Relaxed structures from a DFT study of an O vacancy holding one H in amorphous InGaZnO4

They can include metastable forms and reference structures, such as a clean host or a free molecule. Learned potentials proposed many of the starting structures, and made any amorphous part.

A periodic cell (24 Ga, 1 H, 24 In, 95 O and 24 Zn atoms, charge +1), relaxed in r2SCAN:
168
Lattice="12.9591 0 0 0 12.9591 0 0 0 12.9591" pbc="T T T"
O 7.587 0.493 0.109
Zn 1.327 10.084 0.086
O 3.307 5.77 0.234
O 10.419 0.622 0.323
In 5.343 6.116 0.316
In 10.263 2.663 0.609
Zn 11.487 9.909 0.689
Zn 8.843 8.269 0.808
In 12.026 6.932 0.954
O 0.414 1.026 1.129
O 0.012 11.146 1.129
Zn 11.88 12.704 1.096
O 7.659 6.793 1.18
O 2.84 9.599 1.215
O 9.658 4.534 1.259
O 6.558 2.607 1.498
In 2.469 4.359 1.55
In 4.356 11.055 1.503
O 10.54 8.401 1.571
O 3.305 12.822 1.634
O 6.043 9.562 1.73
O 8.927 11.419 1.709
Ga 7.098 0.9 1.85
Zn 1.446 12.391 1.944
O 3.828 2.887 2.062
O 5.391 5.39 2.243
O 0.828 7.053 2.206
Ga 7.33 10.82 2.314
O 6.169 12.316 2.32
O 0.594 4.006 2.421
O 10.913 2.523 2.655
Ga 5.458 3.546 2.651
Ga 3.497 1.265 2.833
In 1.987 8.625 2.818
In 12.88 2.068 3.047
O 11.463 6.052 2.963
Ga 7.606 6.352 2.977
O 8.476 0.966 3.076
Zn 9.857 12.506 3.177
O 11.764 12.551 3.175
In 10.163 4.371 3.311
Ga 0.371 5.629 3.281
O 1.422 10.873 3.409
O 1.777 1.107 3.513
O 8.111 4.699 3.646
O 2.777 5.279 3.553
Zn 10.571 7.895 3.629
O 4.319 10.882 3.748
Ga 4.499 6.008 3.92
O 3.681 7.983 3.947
In 5.478 9.09 3.926
Ga 12.54 11.083 3.942
O 4.971 1.339 3.998
O 6.193 7.034 4.022
O 11.753 9.438 4.046
O 7.308 10.155 3.997
O 8.7 7.436 4.113
Zn 5.437 12.429 4.276
O 5.328 4.108 4.445
H 1.268 8.485 4.581
Ga 2.7 11.072 4.723
In 8.15 1.15 5.052
O 0.459 5.465 5.101
O 12.862 1.814 5.172
O 9.544 12.107 5.171
Zn 7.141 4.481 5.273
O 10.752 4.095 5.4
O 3.011 12.749 5.397
Ga 1.654 1.198 5.461
Zn 8.26 10.694 5.521
In 2.337 4.723 5.622
O 11.203 7.22 5.608
Ga 7.42 7.668 5.556
O 6.841 12.541 5.661
O 4.039 6.088 5.812
In 12.795 8.853 5.847
O 0.172 11.056 5.771
In 4.842 2.508 5.886
O 2.727 2.696 5.858
O 7.057 2.653 6.014
Ga 11.778 5.492 5.953
O 5.905 8.737 6.037
Zn 11.406 2.396 6.245
In 3.174 8.045 6.174
O 3.039 10.157 6.29
O 7.072 6.027 6.53
O 8.61 8.956 6.495
O 9.573 1.522 6.604
Ga 10.164 7.991 6.931
Ga 9.904 12.63 6.912
O 1.27 7.877 7.035
O 1.304 0.344 7.261
O 11.36 9.321 7.345
O 4.755 0.956 7.396
Ga 5.322 5.939 7.366
Ga 0.032 11.922 7.354
In 3.344 12.133 7.382
Ga 6.33 12.755 7.428
O 4.869 4.095 7.565
Zn 8.031 2.441 7.724
O 2.058 5.021 7.729
O 12.184 5.51 7.734
O 5.275 11.341 7.815
O 11.445 12.755 7.821
O 8.662 11.715 7.947
O 4.312 7.47 7.955
In 5.504 9.323 8.056
O 12.415 2.476 8.171
O 9.596 6.84 8.204
Zn 8.677 9.817 8.418
Zn 8.065 5.716 8.458
O 7.125 0.939 8.614
Zn 1.341 1.725 8.648
In 0.885 6.581 8.6
Ga 3.357 4.153 8.663
O 8.315 3.854 8.906
Ga 12.185 4.118 8.894
O 0.204 11.008 9.001
O 6.229 6.1 9.148
Zn 11.912 9.535 9.187
O 2.964 2.477 9.278
O 7.15 9.087 9.269
O 2.783 12.332 9.345
Zn 11.605 1.039 9.357
In 4.896 1.519 9.494
Zn 8.511 0.007 9.614
O 9.83 1.44 9.848
O 12.334 7.683 9.801
O 4.214 9.417 9.771
O 10.003 9.302 9.892
O 10.793 4.457 10.095
In 4.059 7.375 10.105
Ga 9.38 3.193 10.247
O 0.446 4.663 10.181
O 3.88 5.15 10.18
In 10.358 7.006 10.162
Ga 1.173 12.018 10.202
O 0.371 0.778 10.428
Zn 5.937 4.609 10.362
O 2.013 7.076 10.387
Zn 7.076 7.615 10.482
O 5.213 12.793 10.57
O 5.909 2.751 10.742
O 8.492 6.396 10.8
In 3.939 11.175 10.758
O 8.294 11.805 11.165
Ga 9.147 10.124 11.286
Zn 0.51 7.654 11.433
In 2.189 5.105 11.511
Ga 12.039 4.829 11.641
O 1.96 11.181 11.614
O 5.463 7.606 11.769
Zn 6.448 12.425 11.903
O 8.801 3.231 11.991
O 10.786 6.22 12.206
In 0.648 1.956 12.259
O 11.886 3.116 12.297
O 6.577 4.836 12.275
O 8.002 9.06 12.258
O 10.37 10.892 12.428
Zn 6.811 2.818 12.452
O 0.379 5.87 12.529
O 5.198 10.952 12.5
O 2.084 3.328 12.589
In 8.636 5.381 12.645
Zn 6.075 9.236 12.683
O 12.87 8.707 12.85
Ga 9.159 12.314 12.94

A periodic cell (24 Ga, 1 H, 24 In, 95 O and 24 Zn atoms, charge +1), relaxed in HSE06:
168
Lattice="12.9591 0 0 0 12.9591 0 0 0 12.9591" pbc="T T T"
O 7.568 0.493 0.114
Zn 1.336 10.086 0.085
O 3.306 5.751 0.219
O 10.402 0.628 0.348
In 5.33 6.102 0.301
In 10.278 2.666 0.6
Zn 11.508 9.914 0.665
Zn 8.859 8.266 0.806
In 12.047 6.946 0.945
O 0.41 1.041 1.135
O 0.023 11.164 1.104
Zn 11.877 12.718 1.118
O 7.686 6.787 1.187
O 2.832 9.605 1.24
O 9.64 4.508 1.256
O 6.55 2.608 1.506
In 2.482 4.357 1.54
In 4.346 11.052 1.506
O 10.565 8.4 1.558
O 3.301 12.812 1.647
O 6.024 9.576 1.74
O 8.897 11.429 1.713
Ga 7.102 0.907 1.855
Zn 1.437 12.395 1.956
O 3.826 2.885 2.05
O 5.377 5.399 2.227
O 0.826 7.071 2.217
Ga 7.303 10.834 2.316
O 6.158 12.333 2.321
O 0.622 4.018 2.414
O 10.947 2.544 2.636
Ga 5.446 3.559 2.637
Ga 3.498 1.267 2.827
In 1.997 8.622 2.832
O 11.471 6.042 2.943
In 12.903 2.099 3.044
Ga 7.623 6.373 2.982
O 8.464 0.97 3.097
Zn 9.836 12.494 3.19
O 11.743 12.509 3.175
In 10.176 4.368 3.297
Ga 0.378 5.634 3.271
O 1.41 10.879 3.427
O 1.783 1.123 3.511
O 2.792 5.282 3.547
Zn 10.587 7.884 3.623
O 8.146 4.736 3.659
O 4.317 10.88 3.751
Ga 4.504 6.016 3.916
In 5.476 9.096 3.94
O 4.947 1.342 4.01
O 6.194 7.04 4.012
O 3.686 7.993 3.958
O 7.285 10.177 3.999
Ga 12.536 11.071 3.965
O 8.695 7.474 4.108
O 11.755 9.427 4.075
Zn 5.437 12.434 4.273
O 5.332 4.11 4.43
H 1.284 8.506 4.591
Ga 2.703 11.068 4.723
In 8.125 1.148 5.061
O 0.474 5.454 5.085
O 12.87 1.812 5.156
O 9.54 12.074 5.179
Zn 7.139 4.476 5.255
O 10.777 4.088 5.38
O 2.991 12.741 5.407
Ga 1.66 1.208 5.457
Zn 8.334 10.611 5.486
In 2.351 4.733 5.614
O 11.207 7.197 5.614
Ga 7.419 7.662 5.556
O 6.821 12.578 5.669
O 2.731 2.711 5.845
O 4.038 6.102 5.809
O 0.153 11.043 5.792
In 4.839 2.513 5.88
Ga 11.8 5.476 5.943
In 12.79 8.851 5.861
O 7.045 2.656 6.013
O 5.925 8.741 6.039
Zn 11.408 2.383 6.234
In 3.167 8.046 6.178
O 3.039 10.15 6.286
O 7.071 6.026 6.52
O 8.63 8.921 6.506
O 9.559 1.505 6.58
Ga 10.178 7.951 6.945
Ga 9.896 12.621 6.908
O 1.268 7.871 7.028
O 1.304 0.353 7.261
O 4.74 0.972 7.409
Ga 5.326 5.946 7.363
O 11.361 9.284 7.358
Ga 0.032 11.938 7.357
In 3.337 12.133 7.378
Ga 6.298 12.771 7.421
O 4.859 4.112 7.551
Zn 8.018 2.419 7.726
O 2.063 5.033 7.717
O 12.197 5.499 7.724
O 5.261 11.343 7.8
O 11.451 12.789 7.783
O 4.325 7.48 7.953
O 8.709 11.699 7.977
In 5.507 9.332 8.051
O 12.419 2.487 8.18
O 9.599 6.83 8.235
Zn 8.073 5.688 8.429
Zn 8.684 9.801 8.428
O 7.122 0.915 8.613
In 0.881 6.58 8.59
Zn 1.341 1.727 8.656
Ga 3.357 4.164 8.652
O 8.347 3.837 8.889
Ga 12.186 4.125 8.9
O 0.169 11.033 9.011
O 6.248 6.084 9.138
Zn 11.901 9.533 9.194
Zn 11.609 1.04 9.345
O 2.969 2.49 9.27
O 7.143 9.074 9.254
O 2.771 12.305 9.329
In 4.877 1.516 9.508
Zn 8.525 12.953 9.608
O 12.322 7.671 9.795
O 4.23 9.419 9.772
O 9.837 1.435 9.857
O 9.996 9.299 9.923
O 10.802 4.446 10.103
In 4.041 7.39 10.097
Ga 9.391 3.186 10.246
O 0.447 4.673 10.182
O 3.871 5.166 10.169
In 10.35 7.014 10.187
Ga 1.169 12.018 10.202
O 0.382 0.779 10.445
Zn 5.917 4.61 10.369
O 2.01 7.075 10.366
Zn 7.061 7.591 10.459
O 5.174 12.802 10.592
O 5.897 2.749 10.734
In 3.93 11.17 10.753
O 8.502 6.424 10.854
O 8.286 11.81 11.179
Ga 9.139 10.134 11.306
Zn 0.498 7.634 11.418
In 2.187 5.102 11.502
Ga 12.045 4.83 11.644
O 1.964 11.163 11.593
O 5.447 7.596 11.766
Zn 6.434 12.41 11.904
O 8.805 3.234 11.983
O 10.807 6.215 12.211
In 0.648 1.958 12.27
O 11.898 3.119 12.303
O 6.574 4.835 12.278
O 7.998 9.088 12.288
Zn 6.815 2.814 12.445
O 10.359 10.906 12.441
O 0.389 5.87 12.527
O 5.176 10.942 12.502
O 2.076 3.33 12.577
In 8.631 5.37 12.657
Zn 6.069 9.231 12.686
O 12.884 8.705 12.836
Ga 9.146 12.324 12.951

A periodic cell (24 Ga, 24 In, 96 O and 24 Zn atoms), relaxed in r2SCAN:
168
Lattice="12.9591 0 0 0 12.9591 0 0 0 12.9591" pbc="T T T"
Ga 9.149 12.287 0
Zn 1.249 10.152 0.083
O 7.575 0.419 0.155
O 10.41 0.614 0.292
O 3.296 5.743 0.265
In 5.323 6.164 0.374
In 10.229 2.649 0.601
Zn 11.442 9.899 0.706
Zn 8.816 8.293 0.812
In 12.007 6.926 0.967
O 0.426 1.006 1.131
O 2.802 9.667 1.116
O 12.884 11.143 1.135
Zn 11.853 12.722 1.135
O 7.68 6.791 1.205
O 9.633 4.516 1.26
O 6.583 2.559 1.497
In 4.358 11.025 1.526
In 2.468 4.293 1.553
O 10.516 8.387 1.583
O 3.367 12.836 1.596
O 6.086 9.575 1.674
O 8.935 11.398 1.734
Ga 7.07 0.842 1.885
Zn 1.495 12.432 1.941
O 3.89 2.869 2.013
O 5.508 5.329 2.237
O 0.8 7.029 2.228
Ga 7.328 10.81 2.34
O 0.578 3.974 2.412
O 6.141 12.277 2.413
O 10.918 2.497 2.633
In 2.2 8.439 2.641
Ga 5.506 3.516 2.655
Ga 3.547 1.262 2.803
O 11.466 6.017 2.963
Ga 7.665 6.307 2.997
O 8.46 0.949 3.093
In 12.88 2.039 3.06
O 4.066 7.699 3.066
Zn 9.832 12.479 3.211
O 11.724 12.554 3.199
In 10.174 4.335 3.312
Ga 0.372 5.589 3.282
O 1.425 11.104 3.361
O 1.841 1.199 3.501
O 2.786 5.2 3.532
Zn 10.607 7.888 3.637
O 8.131 4.637 3.666
Ga 4.52 6.006 3.809
O 4.247 10.703 3.779
In 5.499 8.978 3.861
Ga 12.602 11.078 3.855
O 4.979 1.309 4.02
O 11.854 9.405 4.008
O 7.348 10.021 3.966
O 6.299 6.945 4.105
O 8.782 7.368 4.14
O 5.317 4.09 4.448
Zn 5.187 12.351 4.381
O 1.894 8.846 4.689
Ga 2.574 10.784 4.819
In 8.06 1.072 5.058
O 0.5 5.493 5.107
O 12.88 1.73 5.164
O 9.449 12.076 5.176
Zn 7.123 4.476 5.279
Ga 1.706 1.134 5.422
O 10.818 4.066 5.382
O 3.027 12.6 5.359
Zn 8.136 10.678 5.536
In 2.393 4.728 5.601
O 11.253 7.222 5.618
Ga 7.451 7.654 5.556
O 4.002 6.246 5.708
O 0.27 11.036 5.746
O 6.741 12.456 5.686
In 12.858 8.854 5.8
In 4.832 2.508 5.885
O 2.717 2.677 5.884
Ga 11.808 5.484 5.949
O 7.037 2.626 6.017
O 5.923 8.743 6.015
Zn 11.42 2.344 6.22
In 3.021 8.062 6.343
O 8.617 8.946 6.491
O 3.25 10.174 6.542
O 9.55 1.494 6.57
O 7.084 6.011 6.553
Ga 10.195 8.012 6.922
Ga 9.884 12.602 6.896
O 1.329 0.335 7.235
O 1.14 7.943 7.206
Ga 5.319 5.99 7.335
O 11.365 9.37 7.295
Ga 0.049 11.912 7.314
O 4.758 0.978 7.406
In 3.369 12.149 7.398
O 4.811 4.169 7.486
Ga 6.339 12.768 7.471
Zn 8.06 2.43 7.701
O 2.068 5.087 7.699
O 12.154 5.475 7.739
O 11.456 12.765 7.746
O 4.285 7.452 7.988
In 5.389 9.379 7.993
O 8.643 11.72 7.96
O 12.418 2.462 8.15
O 5.304 11.422 8.055
O 9.603 6.858 8.196
Zn 8.069 5.713 8.436
Zn 8.601 9.797 8.398
O 7.126 0.969 8.642
Zn 1.36 1.727 8.603
Ga 3.347 4.202 8.648
In 0.819 6.539 8.663
O 8.348 3.851 8.87
Ga 12.15 4.085 8.898
O 0.182 11.033 8.983
O 6.228 6.089 9.135
Zn 11.91 9.529 9.135
O 7.058 9.067 9.209
Zn 11.599 1.02 9.316
O 2.956 2.522 9.253
O 2.768 12.401 9.355
In 4.872 1.541 9.513
Zn 8.508 0.007 9.622
O 9.834 1.433 9.837
O 12.292 7.698 9.831
O 4.142 9.436 9.768
O 9.965 9.313 9.853
O 10.78 4.432 10.11
In 4.023 7.406 10.132
Ga 9.357 3.181 10.246
O 0.427 4.677 10.164
O 3.857 5.171 10.184
In 10.317 7.039 10.172
Ga 1.154 12.043 10.18
O 0.344 0.796 10.412
Zn 5.91 4.653 10.391
O 1.984 7.071 10.425
Zn 7.037 7.603 10.428
O 5.902 2.791 10.737
O 5.113 12.897 10.707
O 8.463 6.394 10.794
In 3.915 11.207 10.757
O 8.261 11.8 11.155
Ga 9.119 10.125 11.258
In 2.175 5.107 11.532
Zn 0.487 7.672 11.454
Ga 12.01 4.83 11.644
O 1.916 11.207 11.595
O 5.44 7.603 11.773
Zn 6.425 12.411 11.921
O 8.764 3.226 11.984
O 10.758 6.217 12.21
O 7.995 9.036 12.224
In 0.617 1.94 12.254
O 11.87 3.117 12.31
O 6.544 4.865 12.303
O 10.332 10.869 12.419
Zn 6.764 2.849 12.469
O 0.353 5.863 12.531
O 5.175 10.942 12.486
O 2.061 3.31 12.579
In 8.612 5.389 12.652
Zn 6.072 9.246 12.651
O 12.843 8.699 12.876

A periodic cell (24 Ga, 1 H, 24 In, 95 O and 24 Zn atoms, net moment 1 μB), relaxed in r2SCAN:
168
Lattice="12.9591 0 0 0 12.9591 0 0 0 12.9591" pbc="T T T"
O 7.557 0.448 0.11
O 3.396 5.813 0.206
O 10.409 0.574 0.276
In 5.439 6.157 0.316
Zn 1.278 10.047 0.375
Zn 11.325 9.848 0.511
In 10.254 2.609 0.577
Zn 8.798 8.323 0.768
In 12.013 6.953 0.926
O 0.403 1.007 1.141
O 7.683 6.806 1.124
Zn 11.841 12.722 1.208
O 9.508 4.404 1.263
O 12.7 10.952 1.326
O 2.777 9.47 1.43
O 6.636 2.551 1.462
In 2.556 4.445 1.53
O 3.479 0.006 1.611
O 10.491 8.381 1.554
In 4.247 11.003 1.588
O 5.96 9.537 1.711
O 8.835 11.339 1.659
Ga 7.09 0.823 1.865
O 3.994 3.068 2.069
Zn 1.624 12.774 2.09
O 5.684 5.419 2.245
O 0.7 4.041 2.331
O 0.748 7.001 2.256
Ga 7.232 10.771 2.323
O 6.137 12.297 2.415
O 10.998 2.552 2.604
Ga 5.692 3.585 2.631
Ga 3.681 1.424 2.795
O 11.336 5.985 2.885
Ga 7.561 6.342 2.92
In 2.385 7.983 3.034
O 8.473 0.956 3.081
In 12.954 2.183 3.077
Ga 0.175 5.565 3.232
Zn 9.722 12.366 3.185
O 11.581 12.458 3.169
In 10.068 4.29 3.299
Ga 12.561 10.885 3.272
O 3.006 5.68 3.377
O 1.316 11.504 3.431
O 1.961 1.422 3.49
O 8.04 4.67 3.63
Zn 10.604 7.867 3.617
O 4.208 10.875 3.791
O 5.064 1.423 4.048
Ga 4.761 5.866 4.01
O 6.18 7.135 4.02
O 11.978 9.31 3.994
O 7.277 10.032 3.974
O 8.724 7.366 4.066
In 5.348 9.137 4.073
H 2.125 9.425 4.219
O 5.428 4.129 4.443
Zn 5.167 12.459 4.389
Ga 2.443 10.97 4.843
O 0.282 4.933 4.946
In 8.054 1.033 5.054
O 12.91 1.732 5.136
O 1.606 7.363 5.115
O 9.361 12.035 5.153
Ga 1.764 1.288 5.444
O 10.602 4.004 5.418
Zn 7.277 4.44 5.359
O 3.059 12.726 5.392
Ga 7.496 7.7 5.519
In 2.274 5.08 5.555
O 11.272 7.13 5.571
Zn 8.04 10.666 5.571
O 6.696 12.466 5.709
O 2.718 2.921 5.819
O 4.153 6.238 5.79
In 0.001 8.764 5.828
In 4.811 2.612 5.925
Ga 11.72 5.361 5.926
O 7.054 2.613 6.027
O 0.702 10.812 5.957
O 6.066 8.844 6.09
Zn 11.41 2.279 6.181
O 8.704 8.917 6.449
O 3.388 10.149 6.427
O 7.133 6.049 6.493
O 9.562 1.43 6.551
In 2.943 8.094 6.573
Ga 9.94 12.533 6.835
Ga 10.255 7.955 6.889
O 1.379 0.371 7.254
O 11.408 9.321 7.252
Ga 0.168 11.848 7.332
O 4.7 1.036 7.431
Ga 5.388 6.003 7.355
In 3.326 12.132 7.425
O 4.891 4.166 7.546
Ga 6.249 12.834 7.461
O 1.137 8.282 7.627
O 11.565 12.774 7.56
Zn 8.109 2.373 7.696
O 2.15 5.278 7.684
O 12.224 5.438 7.68
O 4.373 7.496 8.031
O 8.762 11.669 7.965
O 12.433 2.442 8.139
In 5.435 9.435 8.053
O 5.26 11.475 8.098
O 9.673 6.819 8.184
Zn 8.686 9.745 8.34
Zn 8.142 5.686 8.428
O 7.132 0.942 8.634
Ga 3.351 4.245 8.597
Zn 1.357 1.691 8.678
In 0.803 6.572 8.703
O 8.429 3.821 8.824
Ga 12.188 4.071 8.874
O 6.319 6.081 9.105
Zn 12.002 9.459 9.082
O 0.056 11.101 9.091
Zn 11.633 0.943 9.223
O 2.935 2.581 9.249
O 7.125 9.117 9.231
O 2.667 12.277 9.396
In 4.842 1.572 9.534
Zn 8.532 12.919 9.567
O 9.879 1.376 9.783
O 9.975 9.278 9.843
O 4.17 9.466 9.818
O 12.29 7.668 9.888
O 10.832 4.407 10.1
O 0.47 4.681 10.134
Ga 9.428 3.131 10.199
O 3.901 5.188 10.151
In 10.321 7.065 10.185
In 4.034 7.432 10.156
Zn 5.94 4.643 10.348
Ga 1.084 11.987 10.322
Zn 7.067 7.621 10.418
O 0.36 0.798 10.454
O 2.02 7.067 10.464
O 5.951 2.784 10.703
O 8.486 6.4 10.787
In 3.834 11.209 10.837
O 4.983 12.945 10.776
O 8.173 11.804 11.119
Ga 9.031 10.13 11.166
In 2.222 5.104 11.503
Zn 0.549 7.694 11.471
Ga 12.048 4.829 11.628
O 5.483 7.616 11.743
O 1.836 11.16 11.775
O 8.823 3.187 11.926
Zn 6.357 12.428 11.915
O 10.768 6.172 12.226
O 7.945 9.065 12.204
In 0.664 1.972 12.268
O 11.914 3.131 12.333
O 6.597 4.819 12.261
O 10.276 10.891 12.302
Zn 6.845 2.793 12.418
O 0.389 5.865 12.516
O 5.1 10.957 12.545
O 2.127 3.333 12.593
In 8.655 5.353 12.614
Zn 6.027 9.268 12.678
O 12.821 8.707 12.849
Ga 9.111 12.281 12.913

A periodic cell (24 Ga, 1 H, 24 In, 95 O and 24 Zn atoms, net moment 1 μB), relaxed in HSE06:
168
Lattice="12.9591 0 0 0 12.9591 0 0 0 12.9591" pbc="T T T"
O 7.537 0.439 0.119
O 3.405 5.787 0.198
O 10.388 0.579 0.301
In 5.439 6.139 0.306
Zn 1.28 10.041 0.365
Zn 11.342 9.844 0.511
In 10.273 2.612 0.568
Zn 8.798 8.311 0.768
In 12.027 6.956 0.922
O 0.401 1.014 1.138
O 7.694 6.791 1.127
Zn 11.841 12.728 1.216
O 9.512 4.39 1.251
O 12.71 10.954 1.326
O 2.773 9.472 1.438
O 6.625 2.551 1.468
In 2.565 4.442 1.525
O 10.502 8.369 1.539
In 4.235 10.991 1.596
O 3.475 12.95 1.628
O 5.95 9.557 1.711
O 8.804 11.35 1.675
Ga 7.093 0.831 1.873
O 3.984 3.058 2.058
Zn 1.618 12.782 2.102
O 5.677 5.421 2.233
O 0.723 4.051 2.337
O 0.755 7.013 2.256
Ga 7.205 10.784 2.338
O 6.131 12.317 2.43
O 11.026 2.574 2.587
Ga 5.671 3.592 2.615
Ga 3.678 1.42 2.797
O 11.355 5.98 2.871
Ga 7.564 6.358 2.925
In 2.377 8 3.044
O 8.459 0.966 3.104
In 0.01 2.206 3.075
Ga 0.194 5.575 3.228
Zn 9.706 12.369 3.194
O 11.562 12.435 3.16
In 10.085 4.297 3.281
Ga 12.56 10.882 3.27
O 3.008 5.679 3.379
O 1.302 11.514 3.444
O 1.96 1.429 3.486
O 8.078 4.706 3.635
Zn 10.61 7.866 3.612
O 4.204 10.873 3.795
Ga 4.758 5.871 4.007
O 6.171 7.138 4.012
O 11.981 9.314 4.004
O 7.239 10.05 3.989
O 5.038 1.427 4.06
O 8.71 7.404 4.058
In 5.33 9.141 4.105
H 2.085 9.43 4.208
O 5.431 4.13 4.426
Zn 5.183 12.458 4.379
Ga 2.434 10.978 4.843
O 0.309 4.96 4.942
In 8.048 1.033 5.068
O 12.923 1.744 5.124
O 1.613 7.384 5.119
O 9.36 12.033 5.164
Zn 7.272 4.438 5.336
Ga 1.77 1.294 5.441
O 10.637 4.006 5.392
O 3.044 12.729 5.403
Ga 7.489 7.699 5.519
In 2.289 5.083 5.559
O 11.267 7.119 5.569
Zn 8.071 10.645 5.563
O 6.697 12.491 5.715
O 2.729 2.926 5.811
O 4.151 6.236 5.79
In 0.008 8.773 5.831
In 4.812 2.613 5.924
Ga 11.741 5.361 5.917
O 7.05 2.617 6.023
O 0.698 10.81 5.973
O 6.059 8.827 6.101
Zn 11.414 2.278 6.168
O 3.366 10.145 6.41
O 9.558 1.427 6.541
O 7.128 6.048 6.484
O 8.706 8.903 6.458
In 2.942 8.1 6.575
Ga 9.939 12.537 6.838
Ga 10.258 7.937 6.888
O 1.38 0.375 7.258
O 11.412 9.294 7.253
Ga 0.169 11.861 7.334
O 4.697 1.045 7.445
Ga 5.388 6.007 7.352
In 3.323 12.121 7.415
O 4.883 4.176 7.538
Ga 6.231 12.841 7.459
O 11.569 12.787 7.545
O 1.142 8.267 7.624
Zn 8.096 2.366 7.698
O 2.145 5.271 7.682
O 12.231 5.436 7.675
O 4.372 7.499 8.032
O 5.252 11.456 8.046
O 8.798 11.655 7.978
In 5.451 9.425 8.066
O 12.44 2.452 8.152
O 9.67 6.826 8.201
Zn 8.146 5.675 8.411
Zn 8.698 9.734 8.352
O 7.142 0.921 8.624
Ga 3.352 4.248 8.593
Zn 1.357 1.697 8.678
In 0.806 6.57 8.697
O 8.446 3.813 8.819
Ga 12.193 4.08 8.876
O 6.328 6.074 9.099
Zn 11.998 9.461 9.078
O 0.039 11.116 9.092
Zn 11.638 0.948 9.217
O 2.941 2.586 9.244
O 7.13 9.107 9.231
O 2.667 12.242 9.379
In 4.821 1.564 9.546
Zn 8.542 12.909 9.567
O 9.886 1.373 9.789
O 4.195 9.461 9.828
O 12.283 7.66 9.878
O 9.974 9.279 9.872
O 10.842 4.39 10.102
O 0.47 4.697 10.134
O 3.893 5.194 10.146
Ga 9.437 3.126 10.197
In 10.318 7.075 10.193
In 4.024 7.435 10.153
Zn 5.926 4.638 10.347
Ga 1.088 11.986 10.312
Zn 7.062 7.608 10.42
O 0.378 0.797 10.469
O 2.023 7.063 10.458
O 5.93 2.776 10.701
O 4.983 12.92 10.748
O 8.5 6.419 10.822
In 3.825 11.197 10.834
O 8.176 11.806 11.133
Ga 9.029 10.134 11.19
In 2.222 5.107 11.502
Zn 0.53 7.67 11.458
Ga 12.053 4.828 11.626
O 5.468 7.604 11.747
O 1.84 11.15 11.755
O 8.83 3.187 11.92
Zn 6.345 12.412 11.916
O 10.785 6.169 12.223
O 7.937 9.078 12.22
In 0.667 1.974 12.274
O 11.925 3.13 12.331
O 6.604 4.819 12.255
O 10.261 10.892 12.333
Zn 6.851 2.793 12.41
O 0.394 5.862 12.516
O 5.075 10.954 12.547
O 2.116 3.338 12.582
In 8.66 5.344 12.617
Zn 6.015 9.268 12.682
O 12.829 8.699 12.841
Ga 9.096 12.284 12.932
